Relaxed structures from a DFT study of the etch step (*Si)(*SiH)SiF2 + HF(g) + HF(g) → (*SiH)SiF3 + *SiH + HF(g) (HF breaking the Si-Si back bond, with a second HF as the proton's relay; once the site has reacted with 1 HF) on Si(110), with one H on each top Si atom

They can include metastable forms, forms that only their symmetry keeps from distorting, and reference structures, such as a clean host or a free molecule. Many lattices were held, and may come from another functional. Learned potentials proposed many of the starting structures, and made any amorphous part.

A slab (4 F, 26 H and 60 Si atoms), relaxed in r2SCAN+rVV10 with the first 24 atoms held:
90
Lattice="11.531 0 0 0 10.8715 0 0 0 25" pbc="T T F"
H 0 0.874 6
H 3.844 0.874 6
H 7.687 0.874 6
H 1.922 3.203 6
H 5.766 3.203 6
H 9.609 3.203 6
H 0 6.309 6
H 3.844 6.309 6
H 7.687 6.309 6
H 1.922 8.639 6
H 5.766 8.639 6
H 9.609 8.639 6
Si 0 0 7.214
Si 3.844 0 7.214
Si 7.687 0 7.214
Si 1.922 4.077 7.214
Si 5.766 4.077 7.214
Si 9.609 4.077 7.214
Si 0 5.436 7.214
Si 3.844 5.436 7.214
Si 7.687 5.436 7.214
Si 1.922 9.513 7.214
Si 5.766 9.513 7.214
Si 9.609 9.513 7.214
Si 3.855 1.365 9.132
Si 7.677 1.362 9.132
Si 11.523 1.375 9.109
Si 1.926 2.708 9.121
Si 9.598 2.712 9.116
Si 0.003 6.794 9.12
Si 3.853 6.789 9.122
Si 7.683 6.786 9.129
Si 1.93 8.155 9.121
Si 5.769 8.157 9.126
Si 9.607 8.15 9.123
Si 5.764 2.734 9.167
Si 11.52 0.034 11.022
Si 1.927 4.048 11.045
Si 9.605 4.043 11.044
Si 3.842 5.408 11.025
Si 7.687 5.398 11.031
Si 11.529 5.393 11.006
Si 5.776 9.531 11.036
Si 9.608 9.536 11.019
Si 1.916 9.581 10.988
Si 3.864 0.035 11.073
Si 7.69 0.025 11.067
Si 5.766 4.046 11.153
Si 3.768 6.88 12.832
Si 1.851 8.191 12.84
Si 7.692 6.784 12.903
Si 11.516 6.79 12.868
Si 5.761 8.12 12.905
Si 9.61 8.139 12.891
Si 7.699 1.332 13.039
Si 0.011 1.357 12.966
Si 3.87 1.364 13.045
Si 1.936 2.718 12.994
Si 9.62 2.709 12.988
Si 5.801 2.733 13.17
H 4.947 4.95 14.551
Si 0.043 5.506 14.808
Si 3.64 5.664 14.79
Si 1.861 9.428 14.809
Si 5.801 9.4 14.849
Si 9.645 9.429 14.831
Si 3.833 10.658 14.81
Si 1.903 4.129 14.874
Si 9.716 4.132 14.853
Si 7.865 5.538 14.863
Si 7.722 10.737 14.895
Si 11.522 10.829 14.85
Si 6.265 3.914 15.286
F 7.042 2.689 15.996
H 0.027 6.391 16.01
H 3.787 6.511 15.997
H 7.946 6.469 16.027
H 1.857 8.517 15.991
H 5.767 8.502 16.042
H 9.7 8.542 16.03
H 11.528 0.798 16.084
H 1.827 3.345 16.131
H 9.733 3.314 16.1
H 3.759 0.417 16.185
H 7.77 0.563 16.202
H 4.046 1.711 16.153
F 4.233 2.648 16.177
F 5.63 4.52 16.675
H 4.188 4.494 17.679
F 3.369 4.7 18.076

A slab (4 F, 26 H and 60 Si atoms), relaxed in r2SCAN+rVV10 with the first 24 atoms held:
90
Lattice="11.531 0 0 0 10.8715 0 0 0 25" pbc="T T F"
H 0 0.874 6
H 3.844 0.874 6
H 7.687 0.874 6
H 1.922 3.203 6
H 5.766 3.203 6
H 9.609 3.203 6
H 0 6.309 6
H 3.844 6.309 6
H 7.687 6.309 6
H 1.922 8.639 6
H 5.766 8.639 6
H 9.609 8.639 6
Si 0 0 7.214
Si 3.844 0 7.214
Si 7.687 0 7.214
Si 1.922 4.077 7.214
Si 5.766 4.077 7.214
Si 9.609 4.077 7.214
Si 0 5.436 7.214
Si 3.844 5.436 7.214
Si 7.687 5.436 7.214
Si 1.922 9.513 7.214
Si 5.766 9.513 7.214
Si 9.609 9.513 7.214
Si 3.844 1.359 9.126
Si 7.69 1.358 9.126
Si 11.524 1.364 9.123
Si 1.92 2.716 9.126
Si 5.766 2.716 9.121
Si 9.605 2.724 9.125
Si 0.002 6.794 9.126
Si 3.846 6.799 9.121
Si 7.689 6.792 9.142
Si 1.921 8.153 9.124
Si 5.77 8.151 9.124
Si 9.613 8.15 9.13
Si 11.526 0.007 11.039
Si 1.924 4.084 11.036
Si 5.763 4.078 11.034
Si 9.609 4.085 11.042
Si 0.001 5.442 11.049
Si 3.842 5.44 11.034
Si 1.912 9.526 11.029
Si 5.775 9.509 11.039
Si 3.849 10.862 11.038
Si 7.701 10.856 11.033
Si 7.682 5.433 11.075
Si 9.616 9.495 11.056
Si 7.708 1.336 12.946
Si 0.021 1.384 12.944
Si 1.955 2.728 12.949
Si 5.787 2.668 12.904
Si 9.614 2.714 12.942
Si 3.813 6.835 12.92
Si 1.893 8.183 12.947
Si 3.853 1.343 12.955
Si 7.644 6.789 13.01
Si 11.527 6.786 12.98
Si 9.596 8.144 12.995
Si 5.745 8.171 12.972
H 5.831 3.517 14.127
Si 0.01 0.034 14.853
Si 7.688 0.001 14.876
Si 9.684 4.046 14.862
Si 1.986 4.06 14.877
Si 0.064 5.384 14.873
Si 3.685 5.653 14.922
Si 1.912 9.543 14.865
Si 5.765 9.529 14.885
Si 9.628 9.56 14.879
Si 3.844 10.869 14.88
Si 8.021 5.688 15.077
H 5.017 5.068 15.198
H 8.714 6.735 15.888
H 3.403 6.645 15.991
H 0.014 0.905 16.066
H 3.843 0.885 16.081
H 7.669 0.9 16.069
H 1.998 3.191 16.086
H 9.649 3.167 16.069
H 0.029 6.24 16.095
H 5.773 8.634 16.084
H 1.88 8.675 16.078
H 9.677 8.744 16.127
F 6.134 3.405 16.705
Si 6.808 4.83 16.864
F 5.708 5.753 17.582
F 7.917 4.651 17.983
F 3.196 4.83 18.078
H 4.038 5.226 18.055

A slab (4 F, 26 H and 60 Si atoms), relaxed in r2SCAN+rVV10 with the first 24 atoms held:
90
Lattice="11.531 0 0 0 10.8715 0 0 0 25" pbc="T T F"
H 0 0.874 6
H 3.844 0.874 6
H 7.687 0.874 6
H 1.922 3.203 6
H 5.766 3.203 6
H 9.609 3.203 6
H 0 6.309 6
H 3.844 6.309 6
H 7.687 6.309 6
H 1.922 8.639 6
H 5.766 8.639 6
H 9.609 8.639 6
Si 0 0 7.214
Si 3.844 0 7.214
Si 7.687 0 7.214
Si 1.922 4.077 7.214
Si 5.766 4.077 7.214
Si 9.609 4.077 7.214
Si 0 5.436 7.214
Si 3.844 5.436 7.214
Si 7.687 5.436 7.214
Si 1.922 9.513 7.214
Si 5.766 9.513 7.214
Si 9.609 9.513 7.214
Si 3.844 1.359 9.126
Si 7.687 1.359 9.125
Si 11.525 1.364 9.122
Si 1.921 2.718 9.126
Si 5.765 2.718 9.124
Si 9.605 2.722 9.125
Si 0.002 6.794 9.125
Si 3.846 6.796 9.126
Si 7.688 6.792 9.14
Si 5.768 8.15 9.124
Si 9.612 8.149 9.127
Si 1.922 8.153 9.124
Si 11.529 0.007 11.037
Si 1.925 4.084 11.037
Si 5.761 4.077 11.041
Si 9.611 4.084 11.04
Si 0.001 5.441 11.045
Si 3.842 5.441 11.046
Si 1.914 9.524 11.03
Si 5.771 9.507 11.039
Si 9.617 9.501 11.048
Si 3.848 10.864 11.038
Si 7.697 10.855 11.029
Si 7.682 5.43 11.071
Si 7.708 1.334 12.941
Si 0.023 1.381 12.943
Si 1.956 2.722 12.945
Si 5.787 2.666 12.913
Si 9.614 2.71 12.938
Si 3.812 6.828 12.945
Si 1.894 8.181 12.949
Si 3.853 1.338 12.96
Si 7.645 6.8 12.994
Si 11.524 6.791 12.97
Si 5.74 8.172 12.975
Si 9.596 8.153 12.983
H 5.838 3.506 14.144
Si 0.011 0.034 14.852
Si 7.688 0.002 14.871
Si 9.686 4.046 14.854
Si 1.974 4.055 14.868
Si 0.063 5.387 14.855
Si 3.687 5.633 14.948
Si 1.91 9.54 14.866
Si 5.765 9.532 14.886
Si 9.628 9.563 14.872
Si 3.84 10.866 14.886
Si 8.056 5.713 15.052
H 5.018 5.041 15.216
H 8.793 6.771 15.81
H 3.387 6.598 16.039
H 0.008 0.905 16.065
H 3.83 0.882 16.086
H 7.678 0.904 16.062
H 1.953 3.191 16.081
H 9.654 3.181 16.071
H 0.03 6.24 16.081
H 5.781 8.639 16.086
H 1.874 8.671 16.079
H 9.678 8.747 16.119
F 6.187 3.575 16.869
Si 6.865 5.029 16.916
F 5.781 5.996 17.537
H 4.672 3.023 17.586
F 3.812 2.838 17.886
F 7.989 4.878 18.022

A slab (4 F, 26 H and 60 Si atoms), relaxed in r2SCAN+rVV10 with the first 24 atoms held:
90
Lattice="11.531 0 0 0 10.8715 0 0 0 25" pbc="T T F"
H 0 0.874 6
H 3.844 0.874 6
H 7.687 0.874 6
H 1.922 3.203 6
H 5.766 3.203 6
H 9.609 3.203 6
H 0 6.309 6
H 3.844 6.309 6
H 7.687 6.309 6
H 1.922 8.639 6
H 5.766 8.639 6
H 9.609 8.639 6
Si 0 0 7.214
Si 3.844 0 7.214
Si 7.687 0 7.214
Si 1.922 4.077 7.214
Si 5.766 4.077 7.214
Si 9.609 4.077 7.214
Si 0 5.436 7.214
Si 3.844 5.436 7.214
Si 7.687 5.436 7.214
Si 1.922 9.513 7.214
Si 5.766 9.513 7.214
Si 9.609 9.513 7.214
Si 3.843 1.355 9.13
Si 7.687 1.355 9.127
Si 11.527 1.365 9.122
Si 1.924 2.717 9.126
Si 5.764 2.711 9.113
Si 9.602 2.719 9.126
Si 0.001 6.796 9.124
Si 3.846 6.797 9.129
Si 7.687 6.794 9.141
Si 1.923 8.154 9.123
Si 5.767 8.154 9.128
Si 9.611 8.152 9.127
Si 0.002 0.009 11.038
Si 1.928 4.085 11.037
Si 5.76 4.066 11.022
Si 9.603 4.082 11.041
Si 3.85 5.438 11.048
Si 11.527 5.428 11.035
Si 1.917 9.518 11.033
Si 5.769 9.512 11.046
Si 9.619 9.508 11.044
Si 7.695 10.861 11.041
Si 7.673 5.429 11.07
Si 3.848 10.87 11.055
Si 0.02 1.386 12.943
Si 1.955 2.725 12.946
Si 5.783 2.69 12.913
Si 9.607 2.711 12.944
Si 1.888 8.139 12.93
Si 3.85 1.348 12.984
Si 7.698 1.346 12.956
Si 3.832 6.817 12.955
Si 7.641 6.816 12.986
Si 11.515 6.761 12.963
Si 9.603 8.145 12.964
Si 5.739 8.194 12.994
H 5.848 3.612 14.078
Si 0.008 0.015 14.832
Si 1.886 9.494 14.83
Si 9.623 9.554 14.845
Si 7.7 0.007 14.879
Si 9.672 4.032 14.874
Si 1.989 4.056 14.871
Si 0.06 5.369 14.864
Si 5.753 9.569 14.905
Si 3.787 10.843 14.889
Si 3.703 5.635 14.973
Si 8.113 5.773 15.053
H 5.02 5.046 15.325
H 8.992 6.823 15.66
H 3.359 6.608 16.046
H 3.636 0.785 16.122
H 0.018 0.87 16.058
H 7.793 0.863 16.094
F 5.571 2.13 16.118
H 1.985 3.189 16.086
H 9.626 3.172 16.093
H 0.032 6.234 16.081
H 1.841 8.641 16.055
H 5.768 8.676 16.098
H 9.687 8.757 16.105
H 5.841 2.858 16.639
Si 7.005 5.577 17.082
F 6.314 4.176 17.463
F 5.919 6.661 17.456
F 8.154 5.703 18.164

A slab (4 F, 26 H and 60 Si atoms), relaxed in r2SCAN+rVV10 with the first 24 atoms held:
90
Lattice="11.531 0 0 0 10.8715 0 0 0 25" pbc="T T F"
H 0 0.874 6
H 3.844 0.874 6
H 7.687 0.874 6
H 1.922 3.203 6
H 5.766 3.203 6
H 9.609 3.203 6
H 0 6.309 6
H 3.844 6.309 6
H 7.687 6.309 6
H 1.922 8.639 6
H 5.766 8.639 6
H 9.609 8.639 6
Si 0 0 7.214
Si 3.844 0 7.214
Si 7.687 0 7.214
Si 1.922 4.077 7.214
Si 5.766 4.077 7.214
Si 9.609 4.077 7.214
Si 0 5.436 7.214
Si 3.844 5.436 7.214
Si 7.687 5.436 7.214
Si 1.922 9.513 7.214
Si 5.766 9.513 7.214
Si 9.609 9.513 7.214
Si 3.852 1.364 9.124
Si 7.685 1.362 9.133
Si 11.516 1.374 9.114
Si 1.923 2.709 9.12
Si 9.599 2.724 9.121
Si 0.004 6.791 9.122
Si 3.851 6.791 9.122
Si 7.685 6.786 9.135
Si 9.611 8.143 9.12
Si 1.924 8.153 9.123
Si 5.771 8.154 9.126
Si 5.764 2.729 9.155
Si 3.856 0.012 11.043
Si 11.508 0.029 11.03
Si 1.927 4.06 11.037
Si 9.608 4.063 11.049
Si 0.007 5.413 11.025
Si 3.837 5.429 11.038
Si 5.781 9.524 11.036
Si 9.613 9.497 11.034
Si 1.901 9.575 10.993
Si 7.708 10.868 11.049
Si 5.768 4.062 11.12
Si 7.685 5.417 11.055
Si 3.754 6.933 12.834
Si 0.01 6.785 12.918
Si 9.604 8.097 12.924
Si 1.848 8.248 12.895
Si 5.753 8.155 12.938
Si 3.857 1.339 12.989
Si 7.738 1.295 13.011
Si 0.006 1.361 12.972
Si 5.812 2.648 13.045
Si 1.942 2.711 12.966
Si 9.621 2.727 12.986
Si 7.656 6.761 12.974
H 5 4.963 14.336
Si 3.703 5.631 14.729
Si 9.662 9.41 14.841
Si 1.948 4.108 14.853
Si 9.685 4.124 14.884
Si 0.051 5.471 14.855
Si 7.754 5.461 14.942
Si 1.915 9.524 14.863
Si 5.766 9.472 14.871
Si 7.744 10.72 14.888
Si 3.856 10.834 14.888
Si 11.518 10.845 14.87
Si 6.159 3.741 15.128
F 7.11 2.661 15.959
H 3.969 6.363 15.994
H 9.705 8.531 16.047
H 1.906 8.589 16.028
H 3.863 0.841 16.096
H 11.465 0.832 16.091
H 9.755 3.216 16.06
H 2.027 3.303 16.104
H 0.065 6.356 16.054
H 7.74 6.367 16.125
H 5.739 8.572 16.063
H 7.828 0.552 16.19
F 5.009 3.713 16.265
H 7.725 2.912 17.448
F 9.637 5.238 17.905
H 9.104 4.496 18.123
F 8.101 3.168 18.276

A slab (4 F, 26 H and 60 Si atoms), relaxed in r2SCAN+rVV10 with the first 24 atoms held:
90
Lattice="11.531 0 0 0 10.8715 0 0 0 25" pbc="T T F"
H 0 0.874 6
H 3.844 0.874 6
H 7.687 0.874 6
H 1.922 3.203 6
H 5.766 3.203 6
H 9.609 3.203 6
H 0 6.309 6
H 3.844 6.309 6
H 7.687 6.309 6
H 1.922 8.639 6
H 5.766 8.639 6
H 9.609 8.639 6
Si 0 0 7.214
Si 3.844 0 7.214
Si 7.687 0 7.214
Si 1.922 4.077 7.214
Si 5.766 4.077 7.214
Si 9.609 4.077 7.214
Si 0 5.436 7.214
Si 3.844 5.436 7.214
Si 7.687 5.436 7.214
Si 1.922 9.513 7.214
Si 5.766 9.513 7.214
Si 9.609 9.513 7.214
Si 3.851 1.365 9.123
Si 7.685 1.362 9.132
Si 11.516 1.374 9.114
Si 1.923 2.709 9.121
Si 9.599 2.725 9.125
Si 0.003 6.79 9.122
Si 3.851 6.792 9.121
Si 7.685 6.785 9.136
Si 9.611 8.143 9.119
Si 1.923 8.152 9.122
Si 5.771 8.153 9.127
Si 5.764 2.729 9.154
Si 3.855 0.012 11.039
Si 11.508 0.029 11.03
Si 1.927 4.06 11.038
Si 0.007 5.411 11.025
Si 3.837 5.431 11.036
Si 5.779 9.524 11.036
Si 9.613 9.498 11.033
Si 1.9 9.575 10.992
Si 7.707 10.867 11.046
Si 5.767 4.063 11.116
Si 9.608 4.061 11.059
Si 7.685 5.417 11.058
Si 3.754 6.937 12.832
Si 0.011 6.787 12.914
Si 9.605 8.098 12.922
Si 5.751 8.163 12.944
Si 1.848 8.25 12.896
Si 3.855 1.334 12.985
Si 7.734 1.293 13.008
Si 0.012 1.357 12.975
Si 5.808 2.647 13.036
Si 1.944 2.712 12.968
Si 9.621 2.715 12.993
Si 7.653 6.768 12.974
H 4.995 4.962 14.313
Si 3.702 5.632 14.724
Si 0.052 5.46 14.842
Si 9.665 9.415 14.836
Si 1.953 4.1 14.862
Si 9.679 4.119 14.886
Si 7.749 5.455 14.932
Si 1.919 9.522 14.865
Si 5.764 9.479 14.88
Si 7.746 10.722 14.886
Si 3.854 10.838 14.889
Si 11.523 10.844 14.875
Si 6.144 3.747 15.114
F 7.061 2.659 15.97
H 0.056 6.344 16.045
H 3.984 6.361 15.987
H 9.701 8.535 16.044
H 1.911 8.582 16.027
H 11.468 0.834 16.093
H 3.842 0.858 16.083
H 2.038 3.3 16.115
H 9.729 3.269 16.11
H 7.749 6.341 16.133
H 5.74 8.575 16.069
H 7.86 0.565 16.18
F 4.982 3.729 16.244
H 6.334 1.941 17.279
F 5.885 1.498 17.979
H 4.251 1.943 18.161
F 3.33 2.106 18.22

A slab (4 F, 26 H and 60 Si atoms), relaxed in r2SCAN+rVV10 with the first 24 atoms held:
90
Lattice="11.531 0 0 0 10.8715 0 0 0 25" pbc="T T F"
H 0 0.874 6
H 3.844 0.874 6
H 7.687 0.874 6
H 1.922 3.203 6
H 5.766 3.203 6
H 9.609 3.203 6
H 0 6.309 6
H 3.844 6.309 6
H 7.687 6.309 6
H 1.922 8.639 6
H 5.766 8.639 6
H 9.609 8.639 6
Si 0 0 7.214
Si 3.844 0 7.214
Si 7.687 0 7.214
Si 1.922 4.077 7.214
Si 5.766 4.077 7.214
Si 9.609 4.077 7.214
Si 0 5.436 7.214
Si 3.844 5.436 7.214
Si 7.687 5.436 7.214
Si 1.922 9.513 7.214
Si 5.766 9.513 7.214
Si 9.609 9.513 7.214
Si 3.851 1.364 9.123
Si 7.686 1.361 9.133
Si 11.516 1.374 9.115
Si 1.923 2.709 9.12
Si 5.766 2.727 9.148
Si 9.6 2.726 9.127
Si 0.002 6.789 9.122
Si 3.85 6.793 9.122
Si 7.686 6.786 9.136
Si 9.611 8.143 9.119
Si 1.922 8.152 9.122
Si 5.771 8.153 9.127
Si 3.855 0.01 11.04
Si 11.509 0.029 11.031
Si 1.926 4.06 11.037
Si 0.006 5.412 11.027
Si 3.836 5.429 11.036
Si 5.781 9.524 11.035
Si 9.615 9.499 11.03
Si 1.902 9.572 10.994
Si 7.709 10.868 11.049
Si 5.767 4.065 11.104
Si 9.607 4.06 11.062
Si 7.686 5.418 11.057
Si 3.762 6.926 12.84
Si 0.012 6.792 12.914
Si 9.608 8.106 12.922
Si 1.856 8.247 12.899
Si 5.752 8.16 12.94
Si 3.854 1.336 12.985
Si 7.731 1.289 13.014
Si 0.004 1.358 12.976
Si 5.804 2.648 13.012
Si 1.939 2.707 12.962
Si 9.616 2.72 13.002
Si 7.659 6.774 12.971
H 5.002 4.963 14.413
Si 3.692 5.634 14.744
Si 1.946 4.102 14.849
Si 0.05 5.466 14.841
Si 9.657 9.418 14.841
Si 9.684 4.12 14.901
Si 7.765 5.471 14.931
Si 1.916 9.526 14.865
Si 5.766 9.472 14.876
Si 7.738 10.727 14.904
Si 3.858 10.835 14.888
Si 11.517 10.846 14.877
Si 6.21 3.721 15.082
F 7.164 2.642 15.833
H 0.074 6.348 16.046
H 3.924 6.37 16.014
H 9.707 8.53 16.041
H 1.911 8.591 16.03
H 3.859 0.846 16.093
H 11.467 0.837 16.094
H 2.018 3.3 16.104
H 9.736 3.28 16.13
H 7.738 6.349 16.137
H 5.728 8.566 16.063
H 7.831 0.553 16.207
F 5.07 3.641 16.277
H 5.453 2.556 17.519
F 5.719 1.957 18.192
H 7.435 1.938 18.3
F 8.37 1.945 18.36

A slab (4 F, 26 H and 60 Si atoms), relaxed in r2SCAN+rVV10 with the first 24 atoms held:
90
Lattice="11.531 0 0 0 10.8715 0 0 0 25" pbc="T T F"
H 0 0.874 6
H 3.844 0.874 6
H 7.687 0.874 6
H 1.922 3.203 6
H 5.766 3.203 6
H 9.609 3.203 6
H 0 6.309 6
H 3.844 6.309 6
H 7.687 6.309 6
H 1.922 8.639 6
H 5.766 8.639 6
H 9.609 8.639 6
Si 0 0 7.214
Si 3.844 0 7.214
Si 7.687 0 7.214
Si 1.922 4.077 7.214
Si 5.766 4.077 7.214
Si 9.609 4.077 7.214
Si 0 5.436 7.214
Si 3.844 5.436 7.214
Si 7.687 5.436 7.214
Si 1.922 9.513 7.214
Si 5.766 9.513 7.214
Si 9.609 9.513 7.214
Si 3.852 1.365 9.123
Si 7.684 1.362 9.133
Si 11.514 1.375 9.113
Si 1.922 2.707 9.118
Si 9.598 2.726 9.126
Si 0.002 6.79 9.122
Si 3.852 6.793 9.12
Si 7.685 6.785 9.137
Si 9.61 8.143 9.12
Si 1.923 8.152 9.122
Si 5.771 8.154 9.126
Si 5.765 2.73 9.156
Si 3.856 0.013 11.041
Si 11.507 0.03 11.029
Si 1.928 4.061 11.031
Si 0.006 5.411 11.025
Si 3.838 5.429 11.032
Si 5.78 9.525 11.034
Si 9.612 9.498 11.033
Si 1.901 9.577 10.989
Si 5.767 4.061 11.121
Si 9.607 4.061 11.06
Si 7.684 5.416 11.059
Si 7.708 10.869 11.05
Si 3.751 6.927 12.829
Si 0.011 6.79 12.913
Si 9.602 8.097 12.922
Si 1.851 8.248 12.888
Si 5.747 8.154 12.934
Si 3.856 1.342 12.986
Si 7.73 1.293 13.014
Si 0.011 1.364 12.97
Si 1.945 2.718 12.96
Si 5.808 2.654 13.049
Si 9.618 2.718 12.998
Si 7.652 6.765 12.976
H 5.002 4.955 14.328
Si 3.721 5.634 14.73
Si 1.959 4.115 14.847
Si 0.055 5.466 14.843
Si 9.657 9.418 14.835
Si 9.682 4.128 14.887
Si 7.746 5.457 14.937
Si 1.918 9.519 14.857
Si 5.763 9.469 14.866
Si 7.737 10.724 14.894
Si 3.856 10.834 14.884
Si 11.522 10.841 14.862
Si 6.191 3.705 15.151
F 7.131 2.645 15.936
H 0.064 6.351 16.046
H 3.991 6.387 15.978
H 9.708 8.541 16.044
H 1.906 8.578 16.019
H 3.86 0.839 16.094
H 11.474 0.828 16.085
H 2.018 3.273 16.075
H 9.741 3.28 16.112
H 7.758 6.355 16.131
H 5.731 8.57 16.059
H 7.818 0.551 16.199
F 5.018 3.718 16.271
H 3.398 4.195 18.013
F 2.937 5.004 18.068
F 3.654 2.455 18.431
H 2.889 2.19 18.879

A slab (3 F, 25 H and 60 Si atoms), relaxed in r2SCAN+rVV10 with the first 24 atoms held:
88
Lattice="11.531 0 0 0 10.8715 0 0 0 25" pbc="T T F"
H 0 0.874 6
H 3.844 0.874 6
H 7.687 0.874 6
H 1.922 3.203 6
H 5.766 3.203 6
H 9.609 3.203 6
H 0 6.309 6
H 3.844 6.309 6
H 7.687 6.309 6
H 1.922 8.639 6
H 5.766 8.639 6
H 9.609 8.639 6
Si 0 0 7.214
Si 3.844 0 7.214
Si 7.687 0 7.214
Si 1.922 4.077 7.214
Si 5.766 4.077 7.214
Si 9.609 4.077 7.214
Si 0 5.436 7.214
Si 3.844 5.436 7.214
Si 7.687 5.436 7.214
Si 1.922 9.513 7.214
Si 5.766 9.513 7.214
Si 9.609 9.513 7.214
Si 3.844 1.359 9.125
Si 7.689 1.358 9.124
Si 11.524 1.365 9.122
Si 1.92 2.717 9.126
Si 5.766 2.716 9.122
Si 9.604 2.723 9.126
Si 0.002 6.793 9.125
Si 3.845 6.797 9.124
Si 7.689 6.791 9.143
Si 5.768 8.149 9.123
Si 9.612 8.149 9.128
Si 1.921 8.153 9.124
Si 11.526 0.008 11.038
Si 1.925 4.084 11.037
Si 5.762 4.077 11.037
Si 9.61 4.084 11.042
Si 0.001 5.441 11.047
Si 3.843 5.441 11.041
Si 1.912 9.527 11.027
Si 5.774 9.507 11.038
Si 3.849 10.861 11.036
Si 7.7 10.854 11.029
Si 7.682 5.431 11.076
Si 9.616 9.496 11.052
Si 7.709 1.333 12.94
Si 0.02 1.382 12.945
Si 1.957 2.719 12.945
Si 5.79 2.667 12.907
Si 9.613 2.712 12.943
Si 3.812 6.838 12.93
Si 1.892 8.185 12.946
Si 3.857 1.339 12.955
Si 7.643 6.785 13.012
Si 11.524 6.79 12.973
Si 9.591 8.143 12.988
Si 5.746 8.171 12.972
H 5.837 3.505 14.137
Si 0.008 0.03 14.851
Si 7.69 0.001 14.871
Si 9.68 4.047 14.861
Si 1.983 4.067 14.858
Si 0.06 5.384 14.857
Si 3.693 5.646 14.929
Si 1.913 9.543 14.864
Si 5.768 9.53 14.884
Si 9.626 9.556 14.873
Si 3.846 10.867 14.88
Si 8.028 5.692 15.08
H 5.019 5.041 15.178
H 8.751 6.752 15.849
H 3.402 6.605 16.028
H 0.004 0.9 16.065
H 3.845 0.889 16.077
H 7.68 0.901 16.063
H 1.989 3.211 16.081
H 9.668 3.174 16.071
H 0.037 6.236 16.084
H 5.78 8.637 16.084
H 1.879 8.675 16.077
H 9.675 8.742 16.122
F 6.128 3.474 16.747
Si 6.804 4.901 16.89
F 5.737 5.87 17.545
F 7.926 4.716 17.997
